Relaxed crystal structures

CaBi2O5 (Pbca), relaxed in r2SCAN:
{"group": "Pbca", "cell": {"a": 5.641, "b": 16.486, "c": 10.571}, "sites": [["Ca", "8c", 0.0061, 0.0918, 0.1449], ["Bi", "8c", 0.0255, 0.7606, 0.147], ["Bi", "8c", 0.0543, 0.5613, 0.8767], ["O", "8c", 0.0915, 0.1707, 0.6915], ["O", "8c", 0.219, 0.0049, 0.7309], ["O", "8c", 0.1579, 0.0544, 0.4594], ["O", "8c", 0.2516, 0.6851, 0.2688], ["O", "8c", 0.3192, 0.6258, 0.9592]]}

Rb2OsO5 (Pnma), relaxed in r2SCAN:
{"group": "Pnma", "cell": {"a": 7.872, "b": 6.205, "c": 11.983}, "sites": [["Rb", "4c", 0.6636, 0.25, 0.4261], ["Rb", "4c", 0.9963, 0.25, 0.7346], ["Os", "4c", 0.1866, 0.25, 0.4196], ["O", "4c", 0.0045, 0.25, 0.5041], ["O", "4c", 0.3149, 0.25, 0.5466], ["O", "4c", 0.0503, 0.25, 0.2991], ["O", "8d", 0.2833, 0.0078, 0.3761]]}

Tl2OsO5 (P63/m), relaxed in r2SCAN:
{"group": "P6_3/m", "cell": {"a": 10.62, "c": 8.394}, "sites": [["Tl", "2b", 0, 0, 0], ["Tl", "4f", "1/3", "2/3", 0.0364], ["Tl", "6h", 0.3753, 0.0581, 0.25], ["Os", "6h", 0.0487, 0.7038, 0.25], ["O", "6h", 0.1409, 0.5934, 0.25], ["O", "6h", 0.1912, 0.1472, 0.25], ["O", "6h", 0.4604, 0.34, 0.25], ["O", "12i", 0.1377, 0.7851, 0.0702]]}

Tl2OsO5 (P63/m), relaxed in PBEsol:
{"group": "P6_3/m", "cell": {"a": 10.523, "c": 8.339}, "sites": [["Tl", "2b", 0, 0, 0], ["Tl", "4f", "1/3", "2/3", 0.0371], ["Tl", "6h", 0.3745, 0.0587, 0.25], ["Os", "6h", 0.048, 0.7011, 0.25], ["O", "6h", 0.1397, 0.5877, 0.25], ["O", "6h", 0.1909, 0.1465, 0.25], ["O", "6h", 0.4645, 0.3404, 0.25], ["O", "12i", 0.138, 0.7822, 0.0682]]}

Hg2ReO5 (P21/c), relaxed in r2SCAN:
{"group": "P2_1/a", "cell": {"a": 17.154, "b": 6.755, "c": 5.502, "beta": 101.24}, "sites": [["Hg", "4e", 0.0693, 0.0561, -0.0223], ["Hg", "4e", 0.2463, 0.3512, 0.0072], ["Re", "4e", 0.1022, 0.5988, 0.4268], ["O", "4e", 0.1862, 0.0976, -0.0993], ["O", "4e", 0.1558, 0.7785, 0.307], ["O", "4e", 0.0033, 0.6677, 0.3524], ["O", "4e", 0.1191, 0.3739, 0.2951], ["O", "4e", 0.1362, 0.5975, 0.7458]]}

Tl2ReO5 (P321), relaxed in r2SCAN:
{"group": "P321", "cell": {"a": 7.605, "c": 6.554}, "sites": [["Tl", "1a", 0, 0, 0], ["Tl", "3f", 0.285, 0, 0.5], ["Re", "2d", "1/3", "2/3", -0.005], ["O", "2c", 0, 0, 0.3009], ["O", "2d", "1/3", "2/3", 0.2591], ["O", "6g", 0.2111, 0.4198, -0.0955]]}

Tl2ReO5 (P3), relaxed in r2SCAN:
{"group": "P3", "cell": {"a": 7.365, "c": 6.595}, "sites": [["Tl", "1a", 0, 0, 0], ["Tl", "3d", 0.0157, 0.301, 0.5053], ["Re", "1b", "1/3", "2/3", 0.9749], ["Re", "1c", "2/3", "1/3", 0.9848], ["O", "1a", 0, 0, 0.2994], ["O", "1a", 0, 0, 0.7009], ["O", "1b", "1/3", "2/3", 0.2373], ["O", "1c", "2/3", "1/3", 0.7223], ["O", "3d", 0.1381, 0.71, 0.8821], ["O", "3d", 0.4252, 0.1406, 0.0744]]}

Tl2OsO5 (Pnma), relaxed in r2SCAN:
{"group": "Pnma", "cell": {"a": 7.773, "b": 6.017, "c": 11.741}, "sites": [["Tl", "4c", 0.6721, 0.25, 0.4205], ["Tl", "4c", 1.0079, 0.25, 0.7239], ["Os", "4c", 0.1802, 0.25, 0.4266], ["O", "4c", -0.0183, 0.25, 0.5037], ["O", "4c", 0.283, 0.25, 0.5669], ["O", "4c", 0.0477, 0.25, 0.3001], ["O", "8d", 0.2864, 1.0043, 0.3868]]}

Tl2OsO5 (P21/c), relaxed in r2SCAN:
{"group": "P2_1/c", "cell": {"a": 6.7, "b": 10.538, "c": 7.934, "beta": 94.57}, "sites": [["Tl", "4e", 0.1708, 0.4154, 0.6682], ["Tl", "4e", 0.2857, 0.742, 0.0111], ["Os", "4e", 0.2904, 0.4223, 0.193], ["O", "4e", 0.2777, 0.4807, 0.984], ["O", "4e", 0.2164, 0.5776, 0.2671], ["O", "4e", 0.3845, 0.269, 0.1188], ["O", "4e", 0.5082, 0.4307, 0.3342], ["O", "4e", 0.0745, 0.3493, 0.2597]]}

Tl2OsO5 (P21/c), relaxed in r2SCAN:
{"group": "P2_1/c", "cell": {"a": 6.272, "b": 11.533, "c": 7.54, "beta": 84.83}, "sites": [["Tl", "4e", 0.239, 0.391, 0.6731], ["Tl", "4e", 0.2327, 0.7425, 0.0201], ["Os", "4e", 0.3447, 0.4498, 0.1794], ["O", "4e", 0.313, 0.5142, 0.9575], ["O", "4e", 0.366, 0.6003, 0.2553], ["O", "4e", 0.3852, 0.3124, 0.0663], ["O", "4e", 0.5089, 0.4067, 0.3492], ["O", "4e", 0.0877, 0.4237, 0.2733]]}

Sn2WO5 (C2/m), relaxed in PBEsol:
{"group": "C2/m", "cell": {"a": 14.277, "b": 5.651, "c": 7.212, "beta": 114.91}, "sites": [["Sn", "4i", 0.13, 0, 0.1386], ["Sn", "4i", 0.5018, 0, 0.2472], ["W", "4i", 0.1625, 0, 0.677], ["O", "4i", 0.084, 0, 0.4035], ["O", "4i", 0.2939, 0, 0.7215], ["O", "8j", 0.1368, 0.253, 0.7959], ["O", "4g", 0, 0.2505, 0]]}

Tl2OsO5 (P21/c), relaxed in r2SCAN:
{"group": "P2_1/c", "cell": {"a": 7.245, "b": 9.771, "c": 8.136, "beta": 94.31}, "sites": [["Tl", "4e", 0.1551, 0.412, 0.6845], ["Tl", "4e", 0.3379, 0.7839, -0.0104], ["Os", "4e", 0.2734, 0.4431, 0.1804], ["O", "4e", 0.2956, 0.4891, 0.9734], ["O", "4e", 0.1732, 0.6107, 0.2199], ["O", "4e", 0.383, 0.2752, 0.1476], ["O", "4e", 0.4468, 0.4769, 0.3385], ["O", "4e", 0.0708, 0.3594, 0.2324]]}
